Relaxed structures from a DFT study of an interstitial N2 molecule in amorphous In-Ga-Zn oxide (In:Ga:Zn = 2:1:1)

They can include metastable forms and reference structures, such as a clean host or a free molecule. Learned potentials proposed many of the starting structures, and made any amorphous part.

A periodic cell (Ga18In36N2O99Zn18), relaxed in r2SCAN:
173
Lattice="13.0015 0 0 0 13.0015 0 0 0 13.0015" pbc="T T T"
O 3.165 1.678 0.035
O 0.496 0.448 0.071
O 12.085 6.345 0.1
Zn 7.225 2.863 0.155
In 2.778 3.679 0.21
O 0.739 4.155 0.29
In 9.66 12.638 0.324
Ga 2.187 12.668 0.407
O 7.84 6.276 0.471
O 6.595 0.997 0.553
In 1.128 6.405 0.577
O 11.318 11.37 0.571
O 9.587 8.733 0.692
O 5.656 3.996 0.836
Ga 7.825 8.117 0.776
In 3.863 8.598 0.76
O 4.395 10.62 0.751
O 3.148 5.609 0.948
Ga 9.242 5.186 0.97
Zn 4.723 1.358 1.111
O 5.458 7.361 1.072
O 1.881 8.294 1.137
O 11.341 3.614 1.359
O 1.156 11.261 1.368
Ga 9.992 2.416 1.458
O 8.466 3.583 1.656
O 12.141 8.673 1.724
O 3.282 0.009 1.883
Ga 0.808 9.522 1.92
O 8.912 11.486 1.949
In 12.553 12.643 1.876
O 10.612 0.736 2.003
In 10.459 9.959 2.157
O 2.448 3.292 2.318
In 0.196 3.564 2.366
O 9.994 6 2.426
O 7.319 8.812 2.445
Zn 6.882 0.715 2.543
O 0.99 5.692 2.683
Zn 7.288 10.706 2.688
In 4.183 11.295 2.736
O 0.415 1.401 2.781
O 5.454 2.067 2.82
Ga 2.887 5.067 2.798
In 6.192 4.05 2.887
Zn 11.336 7.298 2.91
Zn 2.448 1.455 2.962
O 4.159 9.063 3.116
In 5.692 7.558 3.176
O 6.058 12.056 3.18
O 4.628 5.595 3.439
O 11.574 11.35 3.437
O 7.308 5.664 3.705
In 9.692 12.55 3.676
O 8.301 1.155 3.758
O 10.067 8.662 3.846
O 0.981 9.465 3.757
Ga 9.133 5.402 3.919
O 9.863 3.783 4.39
O 8.22 11.117 4.548
O 3.231 1.143 4.637
Zn 5.059 1.656 4.715
O 12.902 3.452 4.663
O 2.441 4.697 4.682
In 0.93 6.316 4.714
O 11.875 6.504 4.699
Zn 8.329 9.144 4.689
O 3.497 11.34 4.697
O 0.732 12.322 4.699
In 12.735 1.221 4.789
Ga 12.967 10.626 4.791
O 10.719 1 4.91
In 2.839 9.374 4.891
Ga 9.277 2.152 4.989
O 5.934 3.5 5.051
O 6.582 8.048 5.099
Zn 11.432 4.548 5.343
O 2.533 7.387 5.308
In 4.374 4.851 5.485
Zn 6.744 11.938 5.459
Ga 2.441 12.703 5.477
O 9.314 6.243 5.598
Zn 7.302 6.336 5.665
In 10.675 7.982 5.857
O 5.881 0.494 6.024
O 12.062 9.547 6.037
N 11.108 11.899 6.129
O 1.181 1.379 6.254
In 1.473 3.505 6.272
N 10.056 11.666 6.333
O 1.493 10.392 6.441
O 8.87 8.848 6.598
O 8.625 2.257 6.678
O 3.575 3.332 6.731
Zn 6.969 3.294 6.673
O 0.99 5.702 6.793
O 3.905 9.065 6.78
In 5.932 8.839 6.934
O 4.796 6.188 7.013
O 7.373 5.192 7.236
O 6.756 10.739 7.237
O 11.255 4.559 7.284
In 2.866 6.989 7.347
O 3.014 12.632 7.369
In 4.934 0.714 7.833
In 9.373 5.496 7.822
In 12.924 10.281 7.889
O 10.74 7.133 7.961
In 8.911 10.323 8.005
In 3.002 10.564 7.971
O 0.521 2.909 8.248
O 12.626 12.44 8.233
In 1.265 0.826 8.273
O 6.399 2.328 8.259
In 12.634 6.024 8.309
In 8.258 1.057 8.397
Ga 3.762 3.607 8.515
O 9.325 12.263 8.62
O 2.544 4.98 8.792
In 6.111 5.994 8.838
O 6.112 8.034 8.821
O 10.97 10.078 8.783
O 3.436 1.791 8.914
In 11.503 3.214 8.942
O 10.461 1.455 9.1
O 12.959 7.968 9.084
O 6.431 12.824 9.052
Ga 6.272 11.007 9.216
Ga 11.051 12.67 9.17
O 2.982 7.682 9.28
O 1.45 10.35 9.349
O 4.556 10.403 9.321
Ga 11.148 8.352 9.392
O 9.591 4.096 9.453
O 5.182 4.262 9.474
O 7.78 9.974 9.732
O 8.071 6.277 9.752
Zn 1.24 3.734 9.903
O 12.553 4.801 10.049
Ga 6.375 2.916 10.113
Zn 4.65 8.494 10.098
O 1.229 1.276 10.359
O 7.961 1.766 10.388
Zn 8.083 8.089 10.463
In 3.164 5.857 10.598
In 1.466 8.656 10.595
Ga 8.706 4.919 10.841
O 10.109 7.975 10.812
In 3.281 1.388 10.993
Zn 9.802 1.982 11.013
O 5.083 6.543 11.012
O 11.63 12.635 10.973
O 5.338 1.737 11.091
O 2.781 3.745 11.113
O 11.728 2.513 11.3
O 5.903 11.378 11.33
In 6.798 0.281 11.485
Ga 12.809 1.019 11.482
O 7.146 4.096 11.478
O 1.643 6.803 11.58
O 3.545 9.181 11.643
O 12.729 9.306 11.688
Zn 7.66 10.426 11.757
O 8.501 12.08 11.784
O 3.022 12.31 11.783
Ga 4.22 10.914 11.894
Zn 12.2 11.056 11.869
O 7.203 8.667 12.134
In 11.948 4.422 12.251
O 9.858 4.828 12.259
In 11.244 8.119 12.598
In 5.884 5.757 12.767
O 9.303 1.699 12.872

A periodic cell (Ga18In36N2O99Zn18), relaxed in HSE06:
173
Lattice="13.0015 0 0 0 13.0015 0 0 0 13.0015" pbc="T T T"
O 3.186 1.702 0.025
O 0.499 0.453 0.067
O 12.111 6.352 0.076
Zn 7.203 2.898 0.171
In 2.74 3.673 0.207
O 0.728 4.169 0.292
In 9.667 12.611 0.325
Ga 2.176 12.653 0.408
O 6.596 1.031 0.548
O 7.831 6.283 0.5
In 1.137 6.404 0.582
O 11.325 11.369 0.564
In 3.845 8.609 0.735
O 9.632 8.709 0.711
Ga 7.872 8.121 0.793
O 4.357 10.619 0.757
O 5.688 4.047 0.869
Ga 9.231 5.179 0.971
O 3.135 5.579 0.953
Zn 4.72 1.359 1.121
O 5.404 7.366 1.095
O 1.886 8.288 1.152
O 11.367 3.597 1.348
O 1.134 11.262 1.349
Ga 10.022 2.399 1.413
O 8.509 3.554 1.615
O 12.154 8.671 1.734
O 3.27 0.01 1.875
Ga 0.813 9.525 1.918
In 12.546 12.653 1.863
O 10.612 0.725 1.998
O 8.943 11.465 1.953
In 10.487 9.957 2.161
O 2.428 3.288 2.32
In 0.199 3.567 2.368
O 9.997 5.972 2.43
O 7.309 8.811 2.435
Zn 6.879 0.734 2.549
O 0.992 5.691 2.69
Zn 7.301 10.712 2.684
In 4.179 11.3 2.736
O 0.396 1.399 2.78
O 5.448 2.081 2.829
Ga 2.879 5.061 2.798
In 6.146 4.068 2.919
Zn 11.32 7.294 2.916
Zn 2.427 1.445 2.964
O 4.154 9.078 3.145
O 6.051 12.057 3.111
In 5.674 7.594 3.177
O 11.581 11.361 3.426
O 4.617 5.613 3.458
O 7.317 5.625 3.718
O 0.998 9.509 3.747
In 9.699 12.552 3.66
O 8.31 1.14 3.758
O 10.076 8.671 3.847
Ga 9.137 5.385 3.927
O 9.852 3.775 4.43
O 8.207 11.132 4.538
O 3.194 1.142 4.649
Zn 5.026 1.65 4.72
O 12.905 3.463 4.651
O 2.442 4.707 4.683
In 0.925 6.285 4.724
O 11.883 6.511 4.71
Zn 8.346 9.166 4.715
O 3.484 11.341 4.681
O 0.72 12.343 4.722
In 12.734 1.235 4.784
Ga 12.968 10.646 4.777
O 10.727 0.995 4.895
In 2.827 9.382 4.896
Ga 9.279 2.131 4.991
O 5.902 3.5 5.071
O 6.584 8.05 5.105
Zn 11.432 4.544 5.352
O 2.442 7.426 5.373
In 4.358 4.848 5.496
Zn 6.754 11.932 5.5
Ga 2.435 12.685 5.482
O 9.324 6.252 5.591
Zn 7.318 6.337 5.654
In 10.695 7.99 5.852
O 5.836 0.471 6.022
O 12.075 9.563 6.025
N 11.097 11.914 6.128
O 1.139 1.414 6.27
In 1.462 3.507 6.281
N 10.052 11.677 6.322
O 1.5 10.433 6.436
O 8.92 8.871 6.599
O 8.596 2.203 6.667
Zn 6.973 3.292 6.679
O 3.546 3.354 6.745
O 0.977 5.653 6.799
O 3.896 9.082 6.77
In 5.903 8.832 6.927
O 4.781 6.185 7.004
O 7.39 5.198 7.237
O 6.771 10.704 7.227
O 11.247 4.546 7.295
In 2.862 6.975 7.361
O 2.999 12.646 7.375
In 4.929 0.722 7.838
In 9.382 5.497 7.82
In 12.925 10.315 7.863
O 10.747 7.121 7.953
In 8.929 10.311 8.027
In 2.996 10.574 7.963
O 12.629 12.449 8.23
In 1.258 0.839 8.269
O 6.398 2.319 8.259
O 0.515 2.909 8.282
In 12.625 6.004 8.301
In 8.248 1.037 8.399
Ga 3.764 3.616 8.524
O 9.34 12.256 8.614
O 2.562 4.997 8.808
In 6.126 5.99 8.832
O 6.087 8.014 8.794
O 10.99 10.056 8.765
O 3.45 1.803 8.92
In 11.504 3.219 8.96
O 6.434 12.81 9.007
O 10.463 1.461 9.095
O 12.962 7.916 9.095
Ga 6.274 11.002 9.182
Ga 11.059 12.684 9.163
O 2.977 7.674 9.279
O 1.442 10.311 9.317
O 4.564 10.403 9.283
O 9.597 4.108 9.448
Ga 11.17 8.338 9.379
O 5.204 4.264 9.456
O 7.767 9.96 9.722
O 8.067 6.274 9.765
Zn 1.239 3.77 9.902
O 12.545 4.814 10.049
Ga 6.375 2.902 10.109
Zn 4.638 8.501 10.075
O 1.251 1.227 10.354
O 7.957 1.742 10.377
Zn 8.123 8.078 10.497
In 3.176 5.862 10.611
In 1.452 8.636 10.574
Ga 8.704 4.906 10.839
O 10.138 7.992 10.809
In 3.283 1.391 10.994
Zn 9.813 1.948 10.995
O 5.083 6.526 11.035
O 11.647 12.637 10.958
O 5.339 1.713 11.068
O 2.773 3.757 11.116
O 11.756 2.523 11.284
O 5.884 11.402 11.32
In 6.802 0.288 11.507
Ga 12.823 1.02 11.471
O 7.156 4.072 11.47
O 1.686 6.824 11.603
O 3.558 9.197 11.632
O 12.738 9.305 11.681
Zn 7.613 10.428 11.735
O 8.472 12.072 11.817
O 3.023 12.32 11.794
Ga 4.214 10.925 11.901
Zn 12.215 11.06 11.869
O 7.238 8.659 12.158
In 11.942 4.424 12.256
O 9.86 4.855 12.258
In 11.268 8.118 12.589
O 9.37 1.646 12.843
In 5.878 5.793 12.798
